Relaxed structures from a DFT study of a free-standing (-201) film of 8 cation layers cut from θ (C2/m) Al2O3; indexed on a 11.8 × 2.9 × 5.6 Å cell, bare

They can include metastable forms, forms that only their symmetry keeps from distorting, and reference structures, such as a clean host or a free molecule. Many lattices were held, and may come from another functional. Learned potentials proposed many of the starting structures, and made any amorphous part.

A film (16 Al and 24 O atoms), relaxed in r2SCAN+rVV10:
40
Lattice="2.9037 0 0 1.4518 7.0778 0 0 0 30.8" pbc="T T F"
O 2.897 5.667 6.993
Al 1.445 4.918 7.503
O 2.897 0.873 7.643
O 1.445 3.23 7.796
Al 1.445 0.032 8.281
Al 2.897 2.393 8.601
O 1.445 5.924 9.15
O 1.445 1.405 9.651
O 2.897 3.767 9.916
Al 1.445 4.611 10.366
Al 1.444 1.338 11.404
O 2.896 2.131 11.993
O 2.896 6.806 12.118
O 1.444 4.522 12.157
Al 1.444 6.167 13.133
Al 2.896 3.578 13.152
O 1.444 2.928 14.132
O 2.896 5.248 14.136
O 2.896 0.52 14.328
Al 1.444 1.343 14.878
Al 2.896 5.099 15.921
O 1.444 5.922 16.472
O 1.444 1.195 16.664
O 2.896 3.515 16.668
Al 1.444 2.865 17.648
Al 2.896 0.275 17.666
O 2.896 1.921 18.643
O 2.896 6.715 18.682
O 1.444 4.311 18.807
Al 2.896 5.104 19.396
Al 2.895 1.831 20.433
O 1.443 2.676 20.884
O 2.895 5.038 21.149
O 2.895 0.519 21.649
Al 1.443 4.05 22.199
Al 2.895 6.411 22.519
O 2.895 3.213 23.004
O 1.443 5.57 23.157
Al 2.895 1.525 23.296
O 1.443 0.776 23.807
